Relaxed structures from a DFT study of S on Ti's site in free-standing monolayer TiS3

They can include metastable forms and reference structures, such as a clean host or a free molecule. Learned potentials proposed many of the starting structures, and made any amorphous part.

A slab (S145Ti47, charge +2, net moment 2 μB), relaxed in r2SCAN+rVV10:
192
Lattice="20.407 0 0 0 20.027 0 0 0 22" pbc="T T F"
S 0 1.52 8.047
S 0 18.5 8.028
S 3.402 1.482 8.088
S 6.793 1.487 8.071
S 10.204 1.491 8.052
S 13.616 1.487 8.071
S 17.006 1.482 8.088
S 0 3.549 8.079
S 3.402 3.515 8.074
S 6.795 3.52 8.073
S 10.204 3.525 8.061
S 13.613 3.52 8.073
S 17.005 3.515 8.074
S 0 6.501 8.1
S 3.393 6.488 8.102
S 6.797 6.491 8.085
S 10.204 6.492 8.081
S 13.61 6.491 8.085
S 17.015 6.488 8.103
S 0.001 8.531 8.098
S 3.4 8.519 8.09
S 6.8 8.523 8.089
S 10.204 8.524 8.085
S 13.608 8.523 8.088
S 17.008 8.519 8.09
S 0 11.481 8.097
S 3.397 11.491 8.093
S 6.799 11.488 8.088
S 10.203 11.487 8.085
S 13.608 11.489 8.088
S 17.009 11.491 8.094
S 0.001 13.512 8.11
S 3.389 13.522 8.106
S 6.796 13.52 8.085
S 10.204 13.519 8.08
S 13.612 13.52 8.085
S 17.019 13.522 8.104
S 0 16.471 8.067
S 3.41 16.49 8.067
S 6.796 16.492 8.07
S 10.204 16.486 8.06
S 13.611 16.492 8.07
S 16.997 16.489 8.067
S 3.416 18.524 8.064
S 6.798 18.525 8.072
S 10.203 18.52 8.053
S 13.609 18.526 8.071
S 16.991 18.523 8.062
Ti 1.723 17.487 9.543
Ti 18.685 17.487 9.542
Ti 1.706 2.534 9.571
Ti 5.116 2.507 9.585
Ti 8.509 2.505 9.556
Ti 11.899 2.505 9.556
Ti 15.292 2.507 9.585
Ti 18.702 2.534 9.571
Ti 1.702 7.516 9.596
Ti 5.106 7.506 9.588
Ti 8.505 7.506 9.581
Ti 11.903 7.506 9.581
Ti 15.302 7.506 9.588
Ti 18.706 7.516 9.595
Ti 1.701 12.492 9.599
Ti 5.106 12.505 9.589
Ti 8.504 12.505 9.58
Ti 11.903 12.505 9.58
Ti 15.302 12.505 9.588
Ti 18.706 12.492 9.599
Ti 5.12 17.505 9.582
Ti 8.511 17.506 9.556
Ti 11.896 17.506 9.556
Ti 15.287 17.505 9.582
S 1.703 20.016 10.398
S 8.506 20.018 10.431
S 11.901 20.018 10.431
S 18.703 20.016 10.397
S 1.689 4.989 10.5
S 5.099 4.995 10.482
S 8.503 4.998 10.47
S 11.906 4.998 10.47
S 15.309 4.995 10.482
S 18.719 4.989 10.5
S 1.7 10.005 10.497
S 5.099 10.006 10.489
S 8.502 10.006 10.482
S 11.906 10.006 10.482
S 15.309 10.007 10.488
S 18.707 10.005 10.497
S 1.677 15.035 10.507
S 5.097 15.018 10.48
S 8.502 15.013 10.469
S 11.905 15.013 10.469
S 15.309 15.018 10.48
S 18.73 15.036 10.506
S 5.067 20.018 10.47
S 15.341 20.018 10.471
S 0.001 2.464 11.314
S 6.812 2.488 11.34
S 10.204 2.492 11.331
S 13.595 2.488 11.34
S 6.811 17.522 11.34
S 10.204 17.519 11.331
S 13.596 17.522 11.34
S 0 17.57 11.282
S 3.402 2.489 11.362
S 17.005 2.489 11.362
S 0 7.512 11.371
S 3.4 7.496 11.362
S 6.803 7.499 11.356
S 10.204 7.501 11.352
S 13.605 7.499 11.356
S 17.008 7.497 11.362
S 0 12.491 11.377
S 3.398 12.518 11.362
S 6.802 12.513 11.356
S 10.204 12.512 11.352
S 13.605 12.513 11.356
S 17.009 12.518 11.362
S 3.398 17.523 11.354
S 17.01 17.524 11.354
S 0 19.947 11.612
Ti 6.811 4.998 12.247
Ti 10.204 4.998 12.242
Ti 13.597 4.999 12.247
Ti 6.811 15.014 12.246
Ti 10.204 15.013 12.241
Ti 13.596 15.014 12.246
Ti 6.854 20.018 12.208
Ti 10.204 20.018 12.209
Ti 13.554 20.018 12.207
Ti 3.41 5.003 12.26
Ti 16.998 5.003 12.26
Ti 0 5.069 12.274
Ti 0 10 12.275
Ti 3.406 10.004 12.263
Ti 6.806 10.006 12.256
Ti 10.204 10.006 12.253
Ti 13.601 10.006 12.256
Ti 17.001 10.004 12.263
Ti 0 14.907 12.287
Ti 3.412 15.01 12.258
Ti 16.996 15.01 12.257
Ti 3.501 20.024 12.326
Ti 16.907 20.024 12.326
S 8.524 1.008 13.716
S 11.883 1.008 13.716
S 1.675 3.987 13.734
S 5.094 3.979 13.748
S 8.503 3.98 13.745
S 11.906 3.98 13.745
S 15.315 3.98 13.748
S 18.732 3.986 13.734
S 8.509 6.013 13.741
S 11.899 6.013 13.741
S 5.12 13.999 13.747
S 8.509 13.999 13.74
S 11.899 13.999 13.74
S 15.288 14 13.748
S 1.67 16.015 13.737
S 5.091 16.032 13.749
S 8.502 16.032 13.744
S 11.905 16.032 13.744
S 15.316 16.032 13.748
S 18.736 16.015 13.737
S 8.521 19.002 13.718
S 11.887 19.002 13.718
S 5.212 1.004 13.782
S 15.196 1.005 13.781
S 1.726 6.018 13.784
S 5.118 6.011 13.752
S 15.29 6.012 13.752
S 18.682 6.017 13.786
S 1.705 8.986 13.765
S 5.106 8.989 13.756
S 8.505 8.99 13.752
S 11.903 8.99 13.752
S 15.301 8.99 13.756
S 18.701 8.985 13.763
S 1.703 11.017 13.766
S 5.104 11.021 13.757
S 8.504 11.022 13.752
S 11.903 11.022 13.752
S 15.304 11.022 13.756
S 18.705 11.016 13.767
S 1.737 13.984 13.79
S 18.67 13.984 13.789
S 5.198 19.003 13.775
S 15.21 19.004 13.776
S 1.949 19.041 13.919
S 18.461 19.041 13.918
S 1.998 0.988 13.972
S 18.41 0.988 13.972

A slab (S145Ti47, charge +2), relaxed in r2SCAN+rVV10:
192
Lattice="20.407 0 0 0 20.027 0 0 0 22" pbc="T T F"
S 6.765 1.485 8.047
S 10.185 1.499 8.004
S 13.597 1.506 7.981
S 17.032 1.512 8.001
S 10.176 3.532 8.022
S 13.58 3.539 7.998
S 16.998 3.544 8.007
S 0.005 3.557 8.019
S 10.198 6.492 8.045
S 13.604 6.5 8.042
S 17.007 6.51 8.042
S 3.403 8.51 8.049
S 10.192 8.523 8.048
S 13.595 8.531 8.046
S 10.202 11.478 8.048
S 13.613 11.484 8.047
S 10.204 13.509 8.04
S 13.615 13.515 8.042
S 6.773 16.489 8.044
S 10.17 16.466 8.011
S 13.584 16.473 7.985
S 16.985 16.492 7.983
S 0.047 18.528 8.014
S 10.177 18.499 7.996
S 13.575 18.507 7.976
S 16.976 18.529 7.956
S 0.015 1.527 8.078
S 3.388 3.475 8.07
S 6.777 3.518 8.062
S -0.001 6.503 8.06
S 3.394 6.477 8.072
S 6.793 6.487 8.053
S 0 8.534 8.053
S 6.794 8.519 8.059
S 16.998 8.541 8.053
S 0.007 11.489 8.07
S 3.395 11.488 8.068
S 6.795 11.484 8.054
S 17.021 11.501 8.053
S 0.011 13.52 8.081
S 3.398 13.52 8.078
S 6.8 13.517 8.057
S 17.029 13.532 8.074
S 3.398 16.487 8.054
S 20.399 16.498 8.053
S 3.43 18.522 8.056
S 6.793 18.523 8.056
S 3.351 1.445 8.151
Ti 8.489 2.504 9.527
Ti 11.888 2.516 9.492
Ti 15.296 2.522 9.474
Ti 18.714 2.557 9.526
Ti 8.497 7.503 9.548
Ti 11.898 7.509 9.541
Ti 15.299 7.515 9.542
Ti 18.701 7.521 9.548
Ti 8.504 12.497 9.546
Ti 11.904 12.498 9.538
Ti 15.307 12.507 9.546
Ti 1.746 17.479 9.531
Ti 8.497 17.493 9.526
Ti 11.878 17.48 9.482
Ti 15.273 17.503 9.474
Ti 18.65 17.553 9.454
Ti 5.093 2.498 9.58
Ti 1.647 2.572 9.62
Ti 1.7 7.515 9.557
Ti 5.098 7.5 9.559
Ti 1.706 12.494 9.575
Ti 5.107 12.499 9.561
Ti 18.715 12.498 9.568
Ti 5.119 17.499 9.571
S 15.258 0.005 10.336
S 11.85 20.004 10.322
S 18.673 20.004 10.337
S 8.492 4.995 10.441
S 11.895 4.996 10.424
S 15.293 5.003 10.422
S 18.688 5.022 10.431
S 8.5 10.004 10.449
S 11.904 10.007 10.445
S 15.307 10.014 10.45
S 8.501 15.008 10.436
S 11.904 15.009 10.417
S 15.313 15.024 10.42
S 8.516 20.012 10.4
S 1.703 5.015 10.457
S 5.093 4.99 10.462
S 1.701 10.007 10.462
S 5.099 10.002 10.457
S 18.706 10.012 10.459
S 1.686 15.031 10.49
S 5.102 15.01 10.459
S 18.748 15.063 10.476
S 1.701 19.991 10.485
S 5.102 20.009 10.469
S 6.821 2.484 11.324
S 10.214 2.488 11.287
S 13.61 2.482 11.271
S 16.976 2.488 11.269
S 20.363 2.57 11.317
S 3.396 7.5 11.332
S 6.8 7.497 11.326
S 10.2 7.499 11.316
S 13.6 7.502 11.314
S 16.998 7.505 11.319
S 20.399 7.508 11.325
S 3.404 12.511 11.338
S 6.807 12.508 11.327
S 10.207 12.51 11.313
S 13.607 12.518 11.313
S 17.011 12.53 11.324
S 6.814 17.514 11.326
S 10.21 17.513 11.285
S 13.598 17.522 11.255
S 16.979 17.54 11.256
S 20.34 17.515 11.263
S 3.401 2.49 11.366
S 0 12.494 11.352
S 3.397 17.509 11.35
S 0.16 19.591 11.858
Ti 13.484 0.007 11.992
Ti 16.955 0.013 12.035
Ti 10.192 0.001 12.153
Ti 3.393 4.998 12.244
Ti 6.796 5.001 12.224
Ti 10.194 5.002 12.203
Ti 13.59 5.007 12.194
Ti 16.995 5.008 12.199
Ti 20.395 5.012 12.21
Ti -0.001 9.989 12.237
Ti 3.404 9.995 12.233
Ti 6.803 10.001 12.225
Ti 10.202 10.005 12.218
Ti 13.601 10.008 12.217
Ti 17.001 10.003 12.225
Ti 3.42 14.999 12.242
Ti 6.816 15.004 12.222
Ti 10.206 15.008 12.2
Ti 13.598 15.016 12.19
Ti 16.996 15.018 12.204
Ti 6.858 20.01 12.202
Ti 3.528 0.022 12.337
Ti 0.01 14.898 12.283
S 11.93 19.016 13.623
S 1.679 19.054 13.606
S 5.317 1.022 13.746
S 8.623 1.007 13.696
S 12.048 1.013 13.65
S 1.662 3.954 13.696
S 5.082 3.99 13.741
S 8.491 3.98 13.71
S 11.888 3.982 13.697
S 15.285 3.963 13.665
S 18.693 3.96 13.672
S 1.696 5.99 13.745
S 5.111 6.021 13.721
S 8.512 6.012 13.713
S 11.904 6.014 13.696
S 15.296 5.994 13.717
S 18.685 5.993 13.73
S 1.701 8.965 13.722
S 5.106 8.989 13.733
S 8.506 8.986 13.717
S 11.903 8.991 13.716
S 15.298 8.987 13.713
S 18.696 8.978 13.725
S 1.7 10.996 13.741
S 5.103 11.021 13.72
S 8.504 11.018 13.721
S 11.903 11.024 13.714
S 15.304 11.02 13.722
S 18.705 11.01 13.728
S 5.125 13.998 13.739
S 8.52 13.992 13.707
S 11.906 14.003 13.693
S 15.284 14.013 13.694
S 5.113 16.031 13.715
S 8.518 16.025 13.711
S 11.917 16.035 13.694
S 15.32 16.046 13.692
S 18.73 16.025 13.702
S 8.541 19.001 13.689
S 15.231 19.059 13.667
S 1.736 13.955 13.76
S 18.655 13.994 13.764
S 1.692 15.988 13.755
S 5.158 19.021 13.805
S 15.424 0.991 13.923
S 18.205 19.076 13.896
S 2.079 0.941 14.03
S 17.942 0.991 14.044

A slab (S145Ti47, charge +2, net moment 4 μB), relaxed in r2SCAN+rVV10:
192
Lattice="20.407 0 0 0 20.027 0 0 0 22" pbc="T T F"
S 10.204 1.49 8.04
S 10.204 3.523 8.047
S 10.204 16.486 8.046
S 0 18.513 8.02
S 3.416 18.523 8.041
S 10.203 18.519 8.039
S 16.991 18.522 8.04
S 0.001 1.51 8.053
S 3.395 1.48 8.08
S 6.791 1.487 8.057
S 13.617 1.487 8.057
S 17.013 1.48 8.08
S 0 3.538 8.075
S 3.403 3.512 8.066
S 6.798 3.52 8.06
S 13.61 3.519 8.06
S 17.004 3.512 8.067
S 0 6.496 8.087
S 3.396 6.486 8.09
S 6.799 6.49 8.075
S 10.204 6.491 8.072
S 13.609 6.49 8.075
S 17.012 6.486 8.09
S 0 8.527 8.09
S 3.399 8.518 8.081
S 6.8 8.522 8.078
S 10.204 8.523 8.074
S 13.607 8.522 8.078
S 17.008 8.518 8.081
S 0 11.486 8.092
S 3.395 11.492 8.085
S 6.798 11.489 8.077
S 10.203 11.487 8.074
S 13.609 11.489 8.077
S 17.012 11.492 8.086
S 0.001 13.517 8.101
S 3.39 13.524 8.096
S 6.796 13.521 8.076
S 10.203 13.519 8.071
S 13.611 13.521 8.076
S 17.017 13.524 8.095
S 0 16.485 8.058
S 3.416 16.49 8.053
S 6.8 16.492 8.055
S 13.607 16.492 8.055
S 16.991 16.489 8.054
S 6.798 18.525 8.056
S 13.609 18.525 8.056
Ti 8.508 2.502 9.543
Ti 11.9 2.502 9.543
Ti 1.73 17.497 9.528
Ti 8.51 17.507 9.543
Ti 11.898 17.507 9.543
Ti 18.677 17.497 9.528
Ti 1.704 2.53 9.572
Ti 5.114 2.504 9.571
Ti 15.294 2.504 9.571
Ti 18.704 2.53 9.572
Ti 1.702 7.509 9.585
Ti 5.104 7.504 9.578
Ti 8.504 7.505 9.57
Ti 11.904 7.505 9.57
Ti 15.303 7.504 9.578
Ti 18.706 7.509 9.585
Ti 1.7 12.498 9.592
Ti 5.103 12.507 9.579
Ti 8.503 12.505 9.569
Ti 11.904 12.505 9.569
Ti 15.304 12.507 9.579
Ti 18.707 12.499 9.591
Ti 5.119 17.506 9.566
Ti 15.288 17.507 9.567
S 1.735 20.016 10.402
S 8.51 20.019 10.423
S 11.897 20.019 10.423
S 18.672 20.016 10.402
S 1.693 4.992 10.488
S 5.103 4.998 10.474
S 8.504 5 10.465
S 11.904 5 10.465
S 15.305 4.998 10.474
S 18.715 4.993 10.488
S 1.701 10.004 10.488
S 5.103 10.006 10.482
S 8.504 10.006 10.478
S 11.903 10.006 10.478
S 15.305 10.006 10.481
S 18.706 10.004 10.488
S 1.676 15.038 10.499
S 5.1 15.014 10.472
S 8.503 15.01 10.464
S 11.904 15.01 10.464
S 15.307 15.014 10.472
S 18.731 15.038 10.499
S 5.081 20.018 10.458
S 15.326 20.018 10.458
S 0 2.46 11.316
S 6.816 2.493 11.325
S 10.204 2.497 11.313
S 13.592 2.493 11.325
S 6.806 7.5 11.342
S 10.204 7.501 11.337
S 13.601 7.5 11.342
S 6.805 12.511 11.342
S 10.204 12.509 11.336
S 13.602 12.511 11.342
S 3.407 17.52 11.341
S 6.814 17.516 11.323
S 10.204 17.513 11.313
S 13.593 17.516 11.324
S 17.001 17.52 11.342
S 0 17.594 11.271
S 3.412 2.492 11.352
S 16.995 2.492 11.352
S 0 7.507 11.359
S 3.404 7.498 11.35
S 17.004 7.498 11.35
S 0 12.49 11.37
S 3.401 12.515 11.352
S 17.006 12.515 11.352
S 0 19.901 11.59
Ti 3.408 4.999 12.25
Ti 6.809 4.995 12.238
Ti 10.204 4.995 12.232
Ti 13.599 4.996 12.238
Ti 6.805 10.005 12.247
Ti 10.204 10.006 12.245
Ti 13.602 10.005 12.247
Ti 3.41 15.011 12.248
Ti 6.809 15.016 12.236
Ti 10.204 15.016 12.232
Ti 13.598 15.016 12.236
Ti 16.997 15.011 12.248
Ti 6.854 20.017 12.198
Ti 10.204 20.018 12.198
Ti 13.553 20.017 12.198
Ti 16.999 4.999 12.25
Ti 0 5.05 12.262
Ti 0 9.997 12.264
Ti 3.405 10.003 12.253
Ti 17.002 10.003 12.253
Ti 0 14.901 12.285
Ti 3.507 20.023 12.314
Ti 16.9 20.023 12.315
S 8.525 1.006 13.709
S 11.882 1.006 13.709
S 1.679 3.98 13.723
S 5.095 3.977 13.738
S 8.502 3.978 13.735
S 11.905 3.978 13.735
S 15.312 3.977 13.738
S 18.728 3.98 13.723
S 5.118 6.009 13.743
S 8.51 6.011 13.731
S 11.899 6.011 13.731
S 15.29 6.009 13.743
S 5.106 8.988 13.747
S 8.505 8.989 13.743
S 11.902 8.989 13.743
S 15.301 8.988 13.746
S 5.104 11.02 13.747
S 8.504 11.022 13.743
S 11.903 11.022 13.743
S 15.303 11.021 13.747
S 5.123 14.001 13.74
S 8.51 14 13.73
S 11.898 14 13.73
S 15.285 14.001 13.74
S 1.667 16.016 13.727
S 5.089 16.033 13.737
S 8.501 16.033 13.735
S 11.906 16.033 13.735
S 15.317 16.033 13.737
S 18.739 16.017 13.726
S 8.522 19.003 13.711
S 11.885 19.003 13.711
S 5.213 1.002 13.779
S 15.193 1.002 13.779
S 1.723 6.011 13.772
S 18.686 6.011 13.772
S 1.705 8.983 13.754
S 18.701 8.983 13.753
S 1.703 11.014 13.755
S 18.704 11.015 13.755
S 1.742 13.985 13.787
S 18.666 13.986 13.787
S 5.2 19.003 13.774
S 15.207 19.004 13.774
S 1.965 19.041 13.931
S 18.444 19.043 13.93
S 2.013 0.986 13.977
S 18.391 0.987 13.98

A slab (S145Ti47), relaxed in r2SCAN+rVV10:
192
Lattice="20.407 0 0 0 20.027 0 0 0 22" pbc="T T F"
S 0 1.458 8.042
S 3.434 1.466 8.049
S 10.204 1.486 8.043
S 16.973 1.466 8.049
S 3.413 3.505 8.048
S 6.802 3.517 8.049
S 10.204 3.521 8.039
S 13.606 3.518 8.049
S 16.995 3.505 8.048
S 0 16.483 8.004
S 10.204 16.485 8.043
S 6.784 18.523 8.043
S 10.204 18.519 8.027
S 13.624 18.523 8.044
S 6.809 1.482 8.052
S 13.598 1.482 8.052
S 0 3.491 8.106
S 0 6.477 8.09
S 3.39 6.471 8.094
S 6.796 6.486 8.066
S 10.204 6.489 8.061
S 13.611 6.486 8.066
S 17.017 6.471 8.094
S 0 8.512 8.094
S 3.388 8.505 8.076
S 6.794 8.521 8.068
S 10.204 8.523 8.062
S 13.613 8.521 8.068
S 17.019 8.505 8.076
S 0 11.483 8.056
S 3.407 11.477 8.068
S 6.803 11.485 8.065
S 10.204 11.485 8.064
S 13.604 11.486 8.065
S 17 11.477 8.068
S 0 13.517 8.081
S 3.397 13.512 8.063
S 6.798 13.52 8.063
S 10.204 13.519 8.059
S 13.61 13.52 8.063
S 17.011 13.512 8.063
S 3.411 16.493 8.068
S 6.804 16.489 8.051
S 13.603 16.489 8.051
S 16.996 16.493 8.068
S 0 18.512 8.123
S 3.364 18.526 8.081
S 17.044 18.526 8.081
Ti 1.757 2.456 9.534
Ti 8.509 2.501 9.544
Ti 11.898 2.501 9.544
Ti 18.65 2.456 9.534
Ti 8.503 17.508 9.538
Ti 11.904 17.508 9.538
Ti 5.123 2.496 9.562
Ti 15.284 2.496 9.562
Ti 1.698 7.497 9.592
Ti 5.101 7.499 9.573
Ti 8.502 7.505 9.562
Ti 11.905 7.505 9.562
Ti 15.306 7.499 9.573
Ti 18.71 7.497 9.592
Ti 1.703 12.494 9.568
Ti 5.101 12.503 9.567
Ti 8.503 12.506 9.562
Ti 11.905 12.506 9.562
Ti 15.306 12.504 9.567
Ti 18.705 12.494 9.568
Ti 1.673 17.46 9.593
Ti 5.098 17.509 9.56
Ti 15.31 17.509 9.56
Ti 18.734 17.46 9.593
S 8.503 5.004 10.447
S 11.905 5.004 10.447
S 8.503 15.007 10.448
S 11.905 15.007 10.448
S 5.124 20.022 10.449
S 8.517 20.021 10.419
S 11.89 20.021 10.419
S 15.284 20.022 10.449
S 1.748 0.024 10.468
S 18.659 0.024 10.469
S 1.676 4.963 10.504
S 5.098 4.999 10.461
S 15.309 4.999 10.461
S 18.732 4.964 10.504
S 1.7 9.994 10.472
S 5.099 9.999 10.465
S 8.502 10.002 10.46
S 11.905 10.002 10.46
S 15.308 9.999 10.465
S 18.708 9.994 10.472
S 1.712 14.985 10.45
S 5.103 15.007 10.456
S 15.305 15.007 10.456
S 18.695 14.985 10.45
S 0 2.496 11.288
S 3.418 2.498 11.337
S 6.812 2.502 11.322
S 10.204 2.506 11.312
S 13.595 2.502 11.322
S 16.99 2.498 11.337
S 3.401 7.491 11.347
S 6.804 7.498 11.335
S 10.204 7.502 11.329
S 13.604 7.499 11.335
S 17.006 7.491 11.347
S 0 12.496 11.335
S 3.402 12.501 11.336
S 6.803 12.504 11.331
S 10.204 12.506 11.328
S 13.604 12.504 11.331
S 17.006 12.501 11.336
S 0 17.421 11.308
S 3.41 17.51 11.337
S 6.814 17.511 11.311
S 10.204 17.512 11.303
S 13.594 17.511 11.311
S 16.998 17.511 11.337
S 0 7.504 11.366
S 0 0.469 12.03
Ti 6.832 0.009 12.191
Ti 10.204 0.011 12.188
Ti 13.575 0.009 12.191
Ti 3.413 4.991 12.24
Ti 6.811 4.996 12.221
Ti 10.204 4.999 12.215
Ti 13.596 4.996 12.221
Ti 16.994 4.991 12.24
Ti 0 10.017 12.244
Ti 3.403 10.009 12.236
Ti 6.804 10.005 12.229
Ti 10.204 10.006 12.226
Ti 13.604 10.005 12.229
Ti 17.004 10.009 12.236
Ti 0 15.015 12.212
Ti 3.397 15.019 12.229
Ti 6.801 15.016 12.219
Ti 10.204 15.017 12.214
Ti 13.607 15.016 12.219
Ti 17.01 15.019 12.229
Ti 0 5.075 12.302
Ti 3.462 19.991 12.277
Ti 16.946 19.991 12.277
S 1.676 0.975 13.63
S 18.731 0.975 13.63
S 8.507 1.011 13.717
S 11.9 1.011 13.717
S 5.114 3.964 13.717
S 8.508 3.978 13.718
S 11.899 3.978 13.718
S 15.293 3.964 13.717
S 5.116 5.999 13.74
S 8.508 6.013 13.72
S 11.899 6.013 13.72
S 15.292 5.999 13.741
S 5.104 8.983 13.726
S 8.504 8.989 13.729
S 11.903 8.989 13.729
S 15.303 8.983 13.726
S 1.704 11.044 13.727
S 5.106 11.018 13.739
S 8.505 11.023 13.727
S 11.903 11.023 13.727
S 15.302 11.018 13.739
S 18.704 11.044 13.728
S 1.71 14.03 13.744
S 5.112 13.991 13.712
S 8.507 14 13.715
S 11.9 14 13.715
S 15.295 13.991 13.712
S 18.698 14.03 13.744
S 5.092 16.025 13.736
S 8.501 16.034 13.72
S 11.907 16.034 13.72
S 15.315 16.025 13.736
S 1.684 16.07 13.691
S 18.723 16.07 13.691
S 5.275 18.983 13.705
S 8.548 19.006 13.675
S 11.859 19.006 13.676
S 15.132 18.983 13.705
S 5.112 0.979 13.779
S 15.295 0.979 13.779
S 1.701 4.004 13.777
S 18.706 4.004 13.777
S 1.733 6.04 13.76
S 18.674 6.04 13.76
S 1.702 9.01 13.752
S 18.705 9.01 13.752
S 2.06 19.064 13.995
S 18.347 19.064 13.996

A slab (S145Ti47), relaxed in r2SCAN+rVV10:
192
Lattice="20.407 0 0 0 20.027 0 0 0 22" pbc="T T F"
S -0.001 1.461 8.041
S 3.433 1.468 8.049
S 10.203 1.487 8.043
S 16.973 1.468 8.05
S 3.416 3.507 8.048
S 6.805 3.519 8.049
S 10.207 3.522 8.04
S 13.608 3.519 8.049
S 16.997 3.507 8.047
S 0 16.485 8.004
S 10.205 16.486 8.043
S 6.786 18.525 8.044
S 10.206 18.521 8.027
S 13.626 18.525 8.044
S 6.809 1.483 8.052
S 13.597 1.483 8.052
S 0.003 3.493 8.105
S 0 6.479 8.09
S 3.389 6.472 8.093
S 6.796 6.488 8.065
S 10.203 6.49 8.061
S 13.611 6.487 8.065
S 17.017 6.472 8.093
S 0 8.513 8.093
S 3.389 8.506 8.075
S 6.795 8.522 8.068
S 10.204 8.524 8.061
S 13.613 8.522 8.068
S 17.019 8.506 8.075
S 0.001 11.484 8.055
S 3.408 11.479 8.067
S 6.805 11.487 8.064
S 10.205 11.487 8.063
S 13.605 11.487 8.064
S 17.001 11.478 8.068
S 0.001 13.519 8.081
S 3.397 13.513 8.063
S 6.798 13.521 8.063
S 10.204 13.521 8.058
S 13.61 13.521 8.063
S 17.012 13.513 8.063
S 3.412 16.495 8.067
S 6.805 16.491 8.051
S 13.604 16.491 8.051
S 16.997 16.494 8.068
S 0.002 18.514 8.124
S 3.366 18.528 8.082
S 17.046 18.527 8.081
Ti 1.758 2.458 9.533
Ti 8.511 2.502 9.544
Ti 11.899 2.502 9.544
Ti 18.651 2.459 9.534
Ti 8.505 17.51 9.538
Ti 11.906 17.51 9.538
Ti 5.124 2.497 9.562
Ti 15.285 2.498 9.562
Ti 1.698 7.499 9.591
Ti 5.101 7.501 9.573
Ti 8.503 7.506 9.561
Ti 11.905 7.506 9.561
Ti 15.306 7.5 9.573
Ti 18.71 7.499 9.591
Ti 1.704 12.495 9.567
Ti 5.102 12.505 9.566
Ti 8.504 12.507 9.561
Ti 11.906 12.507 9.561
Ti 15.307 12.505 9.566
Ti 18.706 12.495 9.567
Ti 1.674 17.461 9.593
Ti 5.099 17.51 9.56
Ti 15.311 17.51 9.56
Ti 18.736 17.461 9.594
S 8.503 5.005 10.447
S 11.905 5.005 10.447
S 1.714 14.986 10.45
S 8.504 15.008 10.448
S 11.906 15.008 10.448
S 18.696 14.985 10.45
S 5.125 20.024 10.449
S 8.518 20.022 10.419
S 11.892 20.022 10.419
S 15.285 20.024 10.449
S 1.748 0.026 10.469
S 18.66 0.026 10.469
S 1.676 4.965 10.503
S 5.099 5 10.46
S 15.309 5 10.46
S 18.732 4.965 10.503
S 1.7 9.995 10.471
S 5.1 10.001 10.465
S 8.502 10.003 10.459
S 11.906 10.003 10.459
S 15.308 10.001 10.464
S 18.708 9.995 10.471
S 5.104 15.008 10.456
S 15.306 15.008 10.455
S 0.002 2.499 11.288
S 3.419 2.5 11.337
S 6.814 2.504 11.322
S 10.205 2.507 11.313
S 13.596 2.504 11.322
S 16.991 2.5 11.337
S 3.402 7.492 11.346
S 6.804 7.5 11.334
S 10.204 7.503 11.328
S 13.604 7.5 11.334
S 17.006 7.492 11.346
S 0.001 12.497 11.334
S 3.403 12.502 11.335
S 6.804 12.505 11.33
S 10.205 12.507 11.328
S 13.605 12.505 11.33
S 17.007 12.502 11.335
S 0.002 17.42 11.308
S 3.411 17.512 11.337
S 6.815 17.512 11.311
S 10.205 17.513 11.303
S 13.595 17.512 11.311
S 16.999 17.511 11.337
S 0 7.505 11.366
S 0 0.473 12.03
Ti 6.833 0.011 12.192
Ti 10.205 0.012 12.189
Ti 13.577 0.011 12.192
Ti 3.414 4.992 12.239
Ti 6.812 4.997 12.221
Ti 10.204 5.001 12.215
Ti 13.597 4.997 12.221
Ti 16.995 4.992 12.24
Ti 0.001 10.019 12.243
Ti 3.403 10.01 12.235
Ti 6.804 10.006 12.228
Ti 10.204 10.007 12.225
Ti 13.604 10.006 12.228
Ti 17.005 10.01 12.235
Ti 0.001 15.015 12.212
Ti 3.398 15.02 12.229
Ti 6.802 15.017 12.219
Ti 10.205 15.018 12.214
Ti 13.608 15.017 12.219
Ti 17.011 15.02 12.229
Ti 0 5.076 12.302
Ti 3.462 19.993 12.277
Ti 16.948 19.993 12.277
S 1.678 0.979 13.629
S 18.731 0.979 13.63
S 8.509 1.012 13.717
S 11.901 1.012 13.717
S 5.114 3.965 13.716
S 8.508 3.98 13.718
S 11.899 3.98 13.718
S 15.293 3.965 13.716
S 5.116 6 13.74
S 8.509 6.015 13.719
S 11.9 6.015 13.719
S 15.293 6 13.74
S 5.105 8.984 13.725
S 8.505 8.99 13.728
S 11.904 8.99 13.728
S 15.304 8.984 13.725
S 1.704 11.045 13.726
S 5.106 11.019 13.738
S 8.505 11.025 13.725
S 11.903 11.025 13.725
S 15.302 11.019 13.739
S 18.704 11.046 13.726
S 1.712 14.031 13.744
S 5.114 13.992 13.712
S 8.509 14.001 13.715
S 11.902 14.001 13.715
S 15.297 13.991 13.712
S 18.699 14.032 13.745
S 5.093 16.026 13.736
S 8.501 16.035 13.719
S 11.907 16.035 13.719
S 15.316 16.025 13.736
S 1.685 16.07 13.691
S 18.724 16.071 13.689
S 5.275 18.984 13.704
S 8.549 19.007 13.677
S 11.862 19.007 13.677
S 15.135 18.984 13.705
S 5.114 0.98 13.78
S 15.296 0.98 13.779
S 1.702 4.006 13.778
S 18.706 4.006 13.778
S 1.733 6.042 13.758
S 18.675 6.042 13.759
S 1.703 9.011 13.751
S 18.706 9.012 13.752
S 2.057 19.066 13.993
S 18.351 19.067 13.996
